Relaxed point defects in Ag2Al2TeSe3 (C2)

Each is one defect in a periodic cell, named by the atoms that it adds and removes. Nearby atoms may have rearranged, and its site needn't be the most stable one. Unless it was free, the lattice is the bulk crystal's, which may come from another functional.

Ag in place of one Te atom (Ag13Al12Se18Te5, charge -3), relaxed in r2SCAN+rVV10:
48
Lattice="3.4372 -9.0194 5.4303 3.4372 9.0194 5.4303 -5.6992 0 10.8705" pbc="T T T"
Se 1.328 -4.481 3.472
Se 1.122 1.623 4.085
Ag -0.764 -0.071 4.882
Te 3.283 -1.434 5.417
Ag 2.198 -6.639 5.548
Ag 1.474 -3.788 5.96
Ag 1.553 3.025 6.28
Se -0.349 -1.587 7.007
Al 3.888 -6.273 7.435
Al 3.992 0.138 7.414
Al 4.024 6.286 7.471
Se 2.002 7.394 8.248
Se 2.098 -4.632 8.341
Se 2.116 1.4 8.253
Al 0.106 0.133 8.655
Al 0.092 -5.852 8.806
Al 0.085 6.073 8.811
Se -1.796 1.518 9.121
Se 4.709 -1.244 9.257
Se -1.709 -4.355 9.35
Ag 2.711 -2.781 10.159
Ag 2.968 3.063 10.297
Ag -4.327 1.634 10.674
Te 0.602 -7.326 10.875
Te 0.562 -1.212 10.884
Te 0.603 4.567 10.897
Ag -1.709 2.844 11.415
Ag -1.651 -2.721 11.602
Ag 4.797 -0.068 11.675
Se -3.599 -1.009 12.219
Se 2.981 -4.354 12.381
Se 2.782 1.558 12.612
Al 1.15 -5.814 12.919
Al 1.126 6.133 12.967
Al 0.992 0.093 13.129
Se -0.824 -4.557 13.362
Se -0.958 1.391 13.583
Se -0.684 7.479 13.708
Al -2.371 -6.366 14.148
Al -2.697 6.217 14.067
Al -2.891 0.121 14.224
Se 1.628 -1.559 14.784
Ag -0.295 3.107 15.496
Ag -0.359 -3.247 15.637
Te -2.288 4.858 16.25
Ag 2.053 -0.16 17.019
Se 0.082 1.527 17.572
Se -0.006 -4.468 17.953

Ag in place of one Te atom (Ag13Al12Se18Te5, charge -2, atomic moments summing to 0.4 μB), relaxed in r2SCAN+rVV10:
48
Lattice="3.4372 -9.0194 5.4303 3.4372 9.0194 5.4303 -5.6992 0 10.8705" pbc="T T T"
Se 1.319 -4.571 3.784
Se 1.219 1.649 4.19
Ag -0.782 0.016 4.716
Ag 3.411 -7.438 5.429
Te 3.414 -1.426 5.435
Te 3.408 4.788 5.436
Ag 1.392 -3.255 6.114
Ag 1.45 3.114 6.412
Se -0.503 -1.446 6.967
Al 4.007 0.085 7.497
Al 3.709 -6.301 7.623
Al 4.042 6.105 7.608
Se 2.069 1.331 8.219
Se 2.008 7.277 8.233
Se 2.021 -4.609 8.305
Al 0.073 0.122 8.712
Al 0.015 -5.8 8.806
Al 0.02 6.11 8.804
Se -1.697 1.669 9.229
Se -1.754 -4.295 9.377
Se 4.761 -1.142 9.413
Ag 2.767 -2.742 10.046
Ag 2.759 3.036 10.16
Te 0.559 -7.305 10.872
Te 0.558 -1.28 10.868
Te 0.566 4.596 10.872
Ag -1.634 3.034 11.571
Ag -1.658 -2.74 11.676
Se -3.647 -1.15 12.335
Se 2.877 -4.285 12.361
Se 2.817 1.663 12.507
Ag 5.304 0.758 12.823
Al 1.108 -5.791 12.931
Al 1.11 6.111 12.941
Al 1.049 0.119 13.028
Se -0.895 -4.593 13.43
Se -0.947 1.33 13.518
Se -0.868 7.284 13.528
Al -2.576 -6.291 14.105
Al -2.915 6.12 14.136
Al -2.881 0.084 14.246
Ag -0.744 -8.244 14.326
Se 1.625 -1.453 14.772
Ag -0.338 3.115 15.331
Ag -0.266 -3.271 15.644
Ag 1.906 -0.005 17.027
Se -0.092 1.646 17.547
Se -0.179 -4.568 17.971

Ag in place of one Al atom (Ag13Al11Se18Te6, charge -2), loosely relaxed in r2SCAN+rVV10:
48
Lattice="3.4372 -9.0194 5.4303 3.4372 9.0194 5.4303 -5.6992 0 10.8705" pbc="T T T"
Se 1.144 -4.403 3.764
Se 1.143 1.483 4.046
Ag -0.79 -0.097 4.753
Te 3.36 -7.314 5.356
Te 3.36 4.794 5.39
Ag 1.331 -3.031 6.055
Ag 1.452 2.941 6.181
Se -0.545 -1.368 7.066
Al 3.953 0.063 7.525
Al 3.952 6.175 7.491
Ag 3.96 -5.86 7.597
Se 1.814 -4.49 8.14
Se 2.003 7.452 8.09
Se 2.061 1.371 8.216
Al 0.113 6.156 8.745
Al 0.013 -5.767 8.791
Al 0.08 0.158 8.789
Se 4.522 -1.485 9.243
Se -1.697 1.659 9.329
Ag 2.531 -3.078 10.173
Ag -3.692 0.089 10.2
Ag 2.77 2.949 10.223
Te 0.623 -7.277 10.845
Te 0.579 -1.271 10.903
Te 0.745 4.763 10.85
Ag 4.788 -0.009 11.446
Ag -1.477 -3.008 11.55
Ag -1.283 3.03 11.594
Se -3.378 -1.366 12.442
Se -3.161 4.663 12.374
Se 2.937 -4.416 12.45
Se 2.898 1.614 12.517
Al 1.108 -5.878 12.975
Al 1.096 0.149 13.014
Al 1.093 6.172 13.018
Se -0.847 -4.629 13.546
Se -0.879 1.342 13.589
Se -0.785 7.506 13.605
Al -2.775 -5.964 14.142
Al -2.724 6.172 14.066
Al -2.822 0.086 14.298
Se 1.744 -1.396 14.733
Se 1.537 4.601 14.77
Ag -0.108 -3.085 15.588
Ag -0.423 2.971 15.581
Te -2.204 -1.421 16.316
Ag 2.028 0.026 16.988
Se 0.012 1.576 17.781

Ag in place of one Al atom (Ag13Al11Se18Te6, charge -1, atomic moments summing to 0.7 μB), relaxed in r2SCAN+rVV10:
48
Lattice="3.4372 -9.0194 5.4303 3.4372 9.0194 5.4303 -5.6992 0 10.8705" pbc="T T T"
Se 1.123 -4.39 3.799
Se 1.122 1.437 4.037
Ag -0.819 -0.114 4.771
Te 3.349 -7.306 5.403
Te 3.371 4.753 5.391
Ag 1.343 -3.005 6.083
Ag 1.422 2.933 6.162
Se -0.545 -1.385 7.065
Al 3.952 0.085 7.53
Al 3.942 6.16 7.493
Ag 4.047 -5.859 7.64
Se 1.861 -4.52 8.12
Se 2.002 7.447 8.093
Se 2.042 1.376 8.201
Al 0.096 6.165 8.745
Al 0.032 -5.782 8.783
Al 0.073 0.147 8.792
Se 4.542 -1.467 9.254
Se -1.72 1.639 9.332
Ag 2.549 -3.081 10.153
Ag -3.725 0.082 10.183
Ag 2.737 2.949 10.21
Te 0.628 -7.274 10.85
Te 0.589 -1.286 10.898
Te 0.725 4.764 10.853
Ag 4.775 -0.032 11.45
Ag -1.476 -3.009 11.551
Ag -1.283 3.036 11.571
Se -3.167 4.691 12.324
Se 2.93 -4.409 12.449
Se -3.391 -1.378 12.421
Se 2.903 1.618 12.495
Al 1.109 -5.877 12.982
Al 1.092 0.156 12.999
Al 1.096 6.158 13.026
Se -0.843 -4.618 13.557
Se -0.882 1.361 13.578
Se -0.792 7.494 13.595
Al -2.717 6.155 14.088
Al -2.779 -5.911 14.163
Al -2.807 0.074 14.261
Se 1.744 -1.369 14.733
Se 1.566 4.591 14.771
Ag -0.133 -3.032 15.556
Ag -0.373 2.944 15.598
Te -2.209 -1.391 16.314
Ag 2.028 0.04 16.987
Se 0.032 1.587 17.833

Al in place of one Se atom (Ag12Al13Se17Te6, charge +1), relaxed in r2SCAN+rVV10:
48
Lattice="3.4372 -9.0194 5.4303 3.4372 9.0194 5.4303 -5.6992 0 10.8705" pbc="T T T"
Al 0.581 1.964 4.244
Ag 0.258 -0.487 4.564
Te 3.477 -7.211 5.588
Ag 1.227 -2.807 5.896
Ag 1.443 3.205 6.479
Se -0.712 -1.347 6.987
Al 4.049 0.029 7.519
Al 3.915 6.028 7.465
Al 3.803 -5.521 7.618
Se 1.768 -4.32 7.961
Se 2.018 1.265 8.049
Se 2.064 7.405 8.156
Al 0.067 -5.826 8.683
Al 0.02 0.092 8.757
Al 0.067 6.231 8.808
Se 4.513 4.522 9.24
Se -1.709 1.651 9.287
Se 4.582 -1.351 9.404
Ag 2.58 -2.977 10.064
Ag 2.539 2.909 10.07
Ag -3.677 0.058 10.212
Te 1.151 -7.295 10.632
Te 0.552 -1.27 10.897
Te 0.542 4.683 10.855
Ag -1.49 -3.01 11.514
Ag -1.497 2.964 11.646
Ag 4.828 0.117 11.662
Se 2.856 -4.247 12.413
Se -3.439 -1.476 12.423
Se 2.772 1.632 12.427
Al 1.177 -5.905 12.913
Al 0.934 0.18 13.035
Al 1.053 6.055 13.016
Se -0.829 -4.711 13.448
Se -1.142 1.299 13.639
Se -0.811 7.442 13.621
Al -2.747 -5.943 14.228
Al -2.786 6.207 14.169
Al -3.053 -0.105 14.38
Se 1.734 -1.275 14.805
Se 1.621 4.511 14.784
Ag -0.024 -3.162 15.396
Ag -0.219 2.75 15.613
Te -2.238 4.609 16.18
Te -2.08 -1.516 16.333
Ag 2.381 0.126 16.982
Se 0.057 -4.307 17.842
Se 0.202 1.496 17.901

Al in place of one Se atom (Ag12Al13Se17Te6, charge +3), relaxed in r2SCAN+rVV10:
48
Lattice="3.4372 -9.0194 5.4303 3.4372 9.0194 5.4303 -5.6992 0 10.8705" pbc="T T T"
Se 1.173 -4.5 3.846
Al 0.05 2.106 4.462
Ag -0.961 -0.26 4.907
Te 3.035 -1.2 5.517
Ag 1.526 -3.425 6.28
Ag 1.4 3.062 6.376
Al 3.683 -5.038 6.65
Se -0.381 -1.606 7.049
Al 4.04 0.175 7.54
Al 3.954 6.027 7.511
Se 2.079 1.372 8.21
Se 2.067 7.371 8.184
Se 2.196 -4.807 8.519
Al 0.136 0.068 8.731
Al 0.004 -5.917 8.756
Al 0.082 6.127 8.801
Se -1.617 1.613 9.228
Se 4.667 -1.301 9.303
Se -1.714 -4.412 9.359
Ag -3.538 0.131 10.137
Ag 2.717 -2.766 10.167
Ag 2.565 3.092 10.169
Te 0.58 -7.317 10.901
Te 0.569 -1.289 10.893
Te 0.486 4.676 10.917
Ag -1.457 -3.006 11.64
Ag 4.906 -0.04 11.643
Ag -1.549 2.853 11.585
Se -3.478 -1.415 12.319
Se 2.876 -4.313 12.393
Se 3.011 1.658 12.361
Al 1.197 0.222 12.916
Al 1.138 -5.829 13.013
Al 1.108 6.092 13.004
Se -0.829 -4.622 13.631
Se -0.844 1.29 13.596
Se -0.748 7.43 13.682
Al -1.945 -0.763 13.967
Al -2.738 -6.002 14.098
Al -2.747 6.196 14.139
Se 1.721 -1.342 14.684
Ag -0.492 -2.602 15.42
Ag -0.21 3 15.543
Te -2.319 4.633 16.209
Te -2.222 -7.288 16.323
Ag 2.033 -0.195 17.024
Se 0.154 -4.173 17.617
Se 0.143 1.557 17.728

Al in place of one Se atom (Ag12Al13Se17Te6, charge +5), loosely relaxed in r2SCAN+rVV10:
48
Lattice="3.4372 -9.0194 5.4303 3.4372 9.0194 5.4303 -5.6992 0 10.8705" pbc="T T T"
Ag -1.038 -0.244 4.975
Te 3.306 4.556 5.281
Te 3.414 -7.317 5.406
Te 3.121 -1.147 5.366
Al 1.149 0.669 5.815
Ag 1.571 -3.409 6.138
Ag 1.399 3.194 6.677
Al 3.647 -5.182 6.768
Se -0.386 -1.616 7.105
Al 3.873 6.033 7.428
Al 4.183 0.081 7.502
Se 2.019 1.162 8.165
Se 2.025 7.409 8.213
Se 2.117 -4.553 8.402
Al 0.062 -5.782 8.666
Al 0.005 6.234 8.811
Al -0.07 -0.014 8.893
Se 4.536 4.544 9.2
Se -1.685 1.666 9.27
Se -1.732 -4.382 9.4
Se 4.695 -1.281 9.355
Ag -3.623 0.108 9.996
Ag 2.467 3.123 9.987
Ag 2.776 -2.778 10.219
Te 0.741 -7.216 10.786
Te 0.439 4.69 10.869
Te 0.615 -1.303 11.008
Ag -1.563 -2.835 11.644
Ag -1.645 2.989 11.602
Ag 4.825 0.018 11.732
Se -3.641 -1.308 12.274
Se 2.97 1.802 12.256
Se 2.829 -4.238 12.437
Al 1.192 0.382 12.932
Al 1.122 -5.81 12.982
Al 1.054 6.037 12.995
Se -0.899 -4.636 13.499
Se -0.915 1.335 13.523
Al -1.764 -0.875 13.63
Se -0.821 7.376 13.602
Al -2.796 -5.98 14.089
Al -2.817 6.141 14.088
Se 1.713 -1.15 14.755
Ag -0.343 -2.681 15.165
Ag -0.243 2.986 15.48
Ag 2.269 0.04 17.085
Se 0.021 -4.08 17.488
Se 0.175 1.579 17.676

Al in place of one Se atom (Ag12Al13Se17Te6, charge -1), relaxed in r2SCAN+rVV10:
48
Lattice="3.4372 -9.0194 5.4303 3.4372 9.0194 5.4303 -5.6992 0 10.8705" pbc="T T T"
Se 1.132 -4.42 3.75
Al 1.162 1.743 3.781
Ag -0.431 0.442 5.225
Te 3.134 4.61 5.409
Ag 1.331 -2.854 5.894
Ag 1.104 2.564 6.155
Se -0.558 -1.396 7.113
Al 3.935 6.116 7.439
Al 3.891 -5.623 7.509
Al 3.958 0.123 7.519
Se 1.86 -4.379 8.006
Se 2.101 1.397 8.334
Se 2.207 7.533 8.338
Al 0.098 -5.822 8.716
Al 0.122 0.14 8.824
Al 0.215 6.233 8.759
Se 4.576 -1.393 9.283
Se -1.69 1.64 9.294
Ag 2.639 -3.059 10.149
Ag -3.658 0.095 10.279
Ag 2.7 3.082 10.307
Te 0.548 -7.232 10.866
Te 0.628 -1.312 10.916
Te 0.607 4.768 10.878
Ag -1.328 -3.195 11.444
Ag 5.055 -0.135 11.582
Ag -1.418 2.991 11.594
Se -3.286 -1.591 12.294
Se 3.089 1.574 12.433
Se 2.995 -4.349 12.467
Al 1.164 -5.826 12.978
Al 1.232 0.171 12.966
Al 1.066 6.156 13.029
Se -0.751 1.337 13.518
Se -0.792 -4.602 13.593
Se -0.834 7.432 13.698
Al -2.782 0.064 14.028
Al -2.755 -5.9 14.109
Al -2.793 6.12 14.14
Se 1.853 -1.318 14.741
Se 1.588 4.503 14.68
Ag -0.115 -2.882 15.481
Ag -0.472 2.996 15.559
Te -2.267 -7.186 16.282
Te -2.193 -1.288 16.252
Ag 2.022 -0.024 17.081
Se 0.108 -4.284 17.714
Se 0.049 1.611 17.788

Al in place of one Se atom (Ag12Al13Se17Te6, charge -3), relaxed in r2SCAN+rVV10:
48
Lattice="3.4372 -9.0194 5.4303 3.4372 9.0194 5.4303 -5.6992 0 10.8705" pbc="T T T"
Se 1.103 1.598 3.556
Ag -0.79 0.214 4.838
Te 3.436 -7.151 5.429
Te 3.187 -1.304 5.385
Te 3.193 4.806 5.395
Ag 1.279 2.729 5.916
Ag 1.431 -4.132 6.214
Se -0.535 -1.283 7.059
Se -0.512 4.5 7.188
Al 3.913 0.144 7.439
Al 3.516 -5.299 7.549
Al 3.918 6.225 7.458
Se 2.02 7.538 8.14
Se 2.022 1.47 8.157
Al 0.383 -5.244 8.367
Al 2.148 -3.241 8.477
Al 0.129 6.181 8.773
Al 0.126 0.121 8.855
Se 4.506 4.535 9.053
Se 4.511 -1.346 9.206
Se -1.685 1.568 9.519
Ag 2.393 -5.213 10.02
Ag -3.744 0.047 10.279
Ag 2.762 2.832 10.359
Te 0.911 -1.327 10.894
Te 0.816 4.838 10.897
Te 0.489 -7.217 10.961
Ag -1.213 -3.008 11.432
Ag 4.791 0.133 11.409
Ag -1.209 3.139 11.62
Se -3.268 -1.495 12.381
Se -3.279 4.597 12.39
Se 2.975 1.613 12.674
Al 1.141 0.149 13.023
Al 1.097 -5.994 13.143
Al 1.135 6.252 13.086
Se -0.824 -4.605 13.597
Se -0.81 1.4 13.608
Se -0.846 7.478 13.647
Al -2.761 -5.934 14.079
Al -2.776 0.131 14.127
Al -2.821 6.199 14.07
Se 1.599 4.602 14.724
Se 1.664 -1.476 14.752
Ag -0.442 3.136 15.601
Ag -0.385 -2.966 15.695
Ag 2.018 -0.088 16.971
Se 0.052 1.584 17.723

Al in place of one Se atom (Ag12Al13Se17Te6, charge +2, atomic moments summing to 0.5 μB), loosely relaxed in r2SCAN+rVV10:
48
Lattice="3.4372 -9.0194 5.4303 3.4372 9.0194 5.4303 -5.6992 0 10.8705" pbc="T T T"
Al 0.342 1.882 4.311
Ag 0.603 -0.615 4.644
Te 3.48 -7.272 5.526
Ag 1.19 -3.007 6.01
Ag 1.362 3.182 6.434
Se -0.681 -1.347 6.97
Al 3.802 -5.627 7.535
Al 4.046 0.098 7.533
Al 3.903 6.054 7.479
Se 2.014 1.311 8.05
Se 1.831 -4.405 8.085
Se 2.128 7.482 8.263
Al 0.032 -5.858 8.71
Al 0.029 0.11 8.741
Al 0.099 6.268 8.823
Se 4.522 4.527 9.233
Se -1.702 1.671 9.264
Se 4.578 -1.313 9.389
Ag 2.581 -2.892 10.088
Ag -3.635 0.049 10.133
Ag 2.546 2.933 10.082
Te 1.073 -7.305 10.692
Te 0.542 4.686 10.844
Te 0.521 -1.252 10.883
Ag -1.457 -3.053 11.484
Ag -1.541 3.012 11.578
Ag 4.853 0.068 11.697
Se -3.422 -1.488 12.344
Se 2.86 -4.198 12.415
Se 2.813 1.626 12.412
Al 1.173 -5.843 12.93
Al 0.978 0.186 13.007
Al 1.059 6.066 12.99
Se -0.832 -4.662 13.487
Se -1.075 1.37 13.606
Se -0.821 7.426 13.595
Al -2.744 -5.931 14.203
Al -2.841 -0.141 14.215
Al -2.799 6.223 14.19
Se 1.692 -1.291 14.787
Se 1.606 4.518 14.755
Ag -0.091 -3.136 15.488
Ag -0.268 2.832 15.641
Te -2.302 4.633 16.204
Te -2.202 -1.492 16.355
Ag 2.32 0.07 16.968
Se 0.015 -4.317 17.871
Se 0.205 1.519 17.866

Al in place of one Se atom (Ag12Al13Se17Te6, charge +4, atomic moments summing to 0.6 μB), relaxed in r2SCAN+rVV10:
48
Lattice="3.4372 -9.0194 5.4303 3.4372 9.0194 5.4303 -5.6992 0 10.8705" pbc="T T T"
Ag -0.955 -0.174 4.921
Te 3.4 -7.314 5.412
Te 3.11 -1.179 5.407
Al 1.245 0.91 5.522
Ag 1.532 -3.417 6.204
Ag 1.413 3.272 6.585
Al 3.643 -5.183 6.782
Se -0.422 -1.615 7.047
Al 4.12 0.094 7.529
Al 3.891 6.05 7.456
Se 2.007 1.214 8.117
Se 2.022 7.392 8.213
Se 2.12 -4.606 8.439
Al 0.046 -5.819 8.713
Al -0.028 -0.004 8.795
Al 0.014 6.197 8.825
Se -1.669 1.647 9.242
Se 4.55 4.561 9.227
Se 4.691 -1.293 9.349
Se -1.71 -4.356 9.408
Ag -3.621 0.135 10.024
Ag 2.487 3.117 9.99
Ag 2.757 -2.773 10.211
Te 0.65 -7.269 10.819
Te 0.605 -1.282 10.949
Te 0.438 4.668 10.887
Ag -1.626 2.922 11.596
Ag -1.527 -2.827 11.689
Ag 4.81 0.003 11.731
Se -3.616 -1.297 12.306
Se 2.961 1.79 12.284
Se 2.81 -4.245 12.435
Al 1.197 0.341 12.917
Al 1.108 -5.836 12.964
Al 1.066 6.053 12.993
Se -0.893 -4.639 13.532
Se -0.898 1.307 13.548
Se -0.808 7.389 13.619
Al -1.775 -0.887 13.72
Al -2.804 -5.977 14.096
Al -2.799 6.154 14.095
Se 1.702 -1.204 14.725
Ag -0.384 -2.687 15.245
Ag -0.179 2.985 15.471
Te -2.322 4.587 16.161
Ag 2.132 -0.017 17.069
Se 0.045 -4.134 17.535
Se 0.112 1.586 17.702

Al in place of one Se atom (Ag12Al13Se17Te6, charge -2, atomic moments summing to 0.5 μB), loosely relaxed in r2SCAN+rVV10:
48
Lattice="3.4372 -9.0194 5.4303 3.4372 9.0194 5.4303 -5.6992 0 10.8705" pbc="T T T"
Se 1.096 1.638 3.581
Ag -0.795 0.189 4.867
Te 3.138 -1.296 5.377
Te 3.237 4.806 5.383
Te 3.347 -7.163 5.456
Ag 1.333 2.766 5.951
Ag 1.506 -4.128 6.244
Se -0.493 -1.319 7.062
Se -0.5 4.488 7.229
Al 3.868 0.145 7.432
Al 3.729 -5.351 7.539
Al 3.912 6.229 7.466
Se 2.016 7.548 8.139
Se 2.012 1.491 8.177
Al 0.311 -5.191 8.462
Al 2.303 -3.388 8.484
Al 0.103 0.143 8.837
Al 0.125 6.199 8.783
Se 4.382 -1.479 9.141
Se 4.491 4.55 9.081
Se -1.749 1.541 9.475
Ag 2.411 -5.222 10.094
Ag -3.81 0.06 10.309
Ag 2.715 2.903 10.363
Te 0.491 -7.186 10.911
Te 0.91 -1.306 10.866
Te 0.77 4.861 10.916
Ag 4.759 0.001 11.366
Ag -1.197 -2.978 11.468
Ag -1.165 3.039 11.578
Se -3.187 4.602 12.322
Se -3.283 -1.479 12.38
Se 3.033 1.668 12.646
Al 1.195 0.188 12.99
Al 1.074 -5.971 13.132
Al 1.106 6.294 13.083
Se -0.85 -4.602 13.604
Se -0.79 1.382 13.609
Se -0.879 7.529 13.639
Al -2.79 -5.926 14.091
Al -2.785 0.143 14.107
Al -2.811 6.178 14.052
Se 1.657 -1.45 14.714
Se 1.567 4.656 14.746
Ag -0.42 3.085 15.624
Ag -0.41 -2.914 15.674
Ag 2.027 -0.085 16.919
Se 0.054 1.546 17.765

Al in place of one Te atom (Ag12Al13Se18Te5, charge +3), loosely relaxed in r2SCAN+rVV10:
48
Lattice="3.4372 -9.0194 5.4303 3.4372 9.0194 5.4303 -5.6992 0 10.8705" pbc="T T T"
Al 0.333 0.906 1.14
Se 1.011 1.417 3.569
Ag -0.896 -0.155 4.892
Te 3.428 -1.274 5.427
Ag 1.264 3.128 5.836
Ag 1.351 -2.95 5.921
Se -0.501 -1.462 7.085
Al 3.821 0.192 7.54
Al 3.866 6.11 7.547
Se 1.975 -4.679 7.874
Se 1.872 1.52 7.947
Se 2.002 7.465 8.13
Al 4.162 -5.203 8.616
Al 0.056 -5.859 8.731
Al 0.018 0.179 8.75
Al 0.046 6.158 8.72
Se 4.463 4.505 9.226
Se 4.498 -1.362 9.286
Se -1.831 1.64 9.355
Ag 2.68 -3.217 9.976
Ag 2.454 2.862 10.122
Ag -3.76 0.066 10.194
Te 0.652 -7.256 10.826
Te 0.676 -1.311 10.781
Te 0.611 4.775 10.843
Ag -1.357 -3.04 11.521
Ag 4.904 0.02 11.465
Ag -1.368 3.045 11.571
Se 2.835 -4.383 12.405
Se -3.417 -1.411 12.406
Se 2.993 1.603 12.377
Se -3.349 4.619 12.541
Al 1.155 0.124 12.902
Al 1.049 -5.884 12.98
Al 1.085 6.139 13.008
Al -2.92 -5.601 13.547
Se -0.761 1.444 13.564
Se -0.79 7.546 13.559
Se -0.843 -4.553 13.664
Al -2.718 6.306 14.119
Al -2.609 0.098 14.156
Se 1.648 -1.441 14.649
Se 1.635 4.562 14.737
Ag -0.228 -2.978 15.738
Ag -0.211 2.903 15.766
Te -2.267 4.742 16.202
Ag 2.172 -0.097 16.797
Se 0.16 1.399 17.9

Al in place of one Te atom (Ag12Al13Se18Te5, charge -1), relaxed in r2SCAN+rVV10:
48
Lattice="3.4372 -9.0194 5.4303 3.4372 9.0194 5.4303 -5.6992 0 10.8705" pbc="T T T"
Se 1.248 -4.425 3.758
Se 1.131 1.675 4.129
Ag -0.819 0.006 4.748
Te 3.332 -1.399 5.411
Te 3.377 4.744 5.431
Al 3.115 -7.411 5.548
Ag 1.288 -3.158 6.137
Ag 1.413 3.062 6.423
Se -0.512 -1.342 7.049
Al 3.911 0.101 7.472
Al 3.96 6.181 7.519
Al 3.924 -6.111 7.59
Se 1.989 -4.693 8.178
Se 1.963 7.407 8.199
Se 2.094 1.427 8.345
Al -0.022 -5.837 8.83
Al 0.079 0.184 8.819
Al 0.035 6.139 8.882
Se 4.614 -1.347 9.268
Se -1.736 1.715 9.294
Se -1.728 -4.253 9.406
Ag 2.628 -2.936 10.058
Ag 4.13 2.128 10.141
Te 0.563 -7.291 10.906
Te 0.55 -1.299 10.922
Te 0.866 4.662 10.858
Ag -1.333 3.151 11.555
Ag -1.704 -2.719 11.697
Ag 4.671 0.156 11.898
Se -3.695 -1.087 12.284
Se 2.888 -4.269 12.427
Se 2.565 1.741 12.555
Al 1.11 -5.769 12.955
Al 1.109 6.171 12.971
Al 0.98 0.078 13.113
Se -0.923 -4.59 13.443
Se -1.001 1.339 13.535
Se -0.823 7.399 13.707
Al -2.716 -6.178 14.026
Al -2.823 6.112 14.137
Al -2.938 0.112 14.23
Ag -0.882 -8.041 14.643
Se 1.63 -1.438 14.874
Ag -0.298 3.136 15.312
Ag -0.322 -3.176 15.595
Ag 1.973 0.007 17.165
Se -0.098 1.608 17.548
Se 0.008 -4.506 17.886

Al in place of one Te atom (Ag12Al13Se18Te5, charge -3), relaxed in r2SCAN+rVV10:
48
Lattice="3.4372 -9.0194 5.4303 3.4372 9.0194 5.4303 -5.6992 0 10.8705" pbc="T T T"
Se 1.049 1.697 4.022
Ag -0.873 -0.039 4.704
Al 3.128 -7.228 5.43
Te 3.427 4.869 5.424
Te 3.412 -1.062 5.575
Ag 1.481 -3.027 5.971
Ag 1.511 3.059 6.229
Se -0.524 -1.354 7.033
Se -0.517 4.574 7.176
Al 3.72 -6.018 7.51
Al 3.886 6.361 7.554
Al 4.051 0.35 7.912
Se 1.844 7.602 7.983
Se 1.892 -4.498 8.204
Se 1.957 1.553 8.343
Al -0.035 -5.747 8.844
Al 0.004 0.242 8.771
Al 0.085 6.215 8.854
Se 4.278 -1.837 8.969
Se 4.417 4.723 9.156
Se -1.956 1.537 9.345
Se -1.821 -4.247 9.401
Ag -4.321 0.153 9.993
Ag 4.009 1.767 10.24
Ag 2.343 -3.175 10.419
Ag 5.594 -0.483 10.754
Te 0.899 4.672 10.798
Te 0.592 -7.193 10.925
Te 0.595 -1.131 10.923
Ag -1.279 3.1 11.396
Ag -1.507 -2.757 11.619
Se -3.455 -1.178 12.434
Se -3.396 4.382 12.399
Se 2.749 1.732 12.624
Al 1.089 6.146 12.924
Al 1.005 -5.814 13.099
Al 1.052 0.199 13.135
Se -0.902 7.355 13.438
Se -0.894 -4.461 13.53
Se -0.933 1.464 13.55
Al -2.821 6.027 14.026
Al -2.804 -5.855 14.273
Al -2.858 0.221 14.281
Se 1.577 -1.465 14.801
Ag -0.331 3.06 15.535
Ag -0.519 -3.071 15.769
Ag 1.949 0.096 16.938
Se 0.042 1.722 17.782

Al in place of one Te atom (Ag12Al13Se18Te5, charge +2, atomic moments summing to 0.5 μB), loosely relaxed in r2SCAN+rVV10:
48
Lattice="3.4372 -9.0194 5.4303 3.4372 9.0194 5.4303 -5.6992 0 10.8705" pbc="T T T"
Al 0.352 0.934 1.144
Se 1.016 1.35 3.485
Ag -0.854 -0.121 4.857
Ag 1.356 -2.927 5.914
Ag 1.316 3.347 5.928
Se -0.514 -1.439 7.068
Al 3.812 0.166 7.535
Al 3.883 6.163 7.568
Se 1.98 -4.759 7.758
Se 1.863 1.513 7.924
Se 1.974 7.482 8.106
Al 0.093 -5.864 8.674
Al 0.024 6.182 8.742
Al 4.133 -5.186 8.799
Al 0.006 0.187 8.751
Se 4.439 4.515 9.2
Se 4.472 -1.413 9.26
Se -1.861 1.628 9.362
Ag 2.56 -3.238 9.921
Ag 2.459 2.81 10.129
Ag -3.851 0.069 10.164
Te 0.682 -7.221 10.816
Te 0.623 -1.311 10.795
Te 0.631 4.76 10.83
Ag 4.964 0.028 11.379
Ag -1.406 -3.117 11.505
Ag -1.354 3.031 11.583
Se 2.765 -4.326 12.443
Se -3.364 -1.416 12.385
Se 3.001 1.539 12.373
Se -3.358 4.541 12.598
Al 1.133 0.114 12.922
Al 1.027 -5.867 13.003
Al 1.088 6.139 12.988
Al -2.993 -5.479 13.337
Se -0.802 7.529 13.523
Se -0.734 1.476 13.638
Se -0.868 -4.553 13.684
Al -2.603 0.097 14.132
Al -2.716 6.261 14.111
Se 1.609 -1.442 14.686
Se 1.657 4.534 14.684
Ag -0.214 -3.056 15.834
Ag -0.11 2.882 15.919
Te -2.114 4.795 16.242
Te -2.247 -1.283 16.277
Ag 2.199 -0.04 16.778
Se 0.199 1.344 18.025
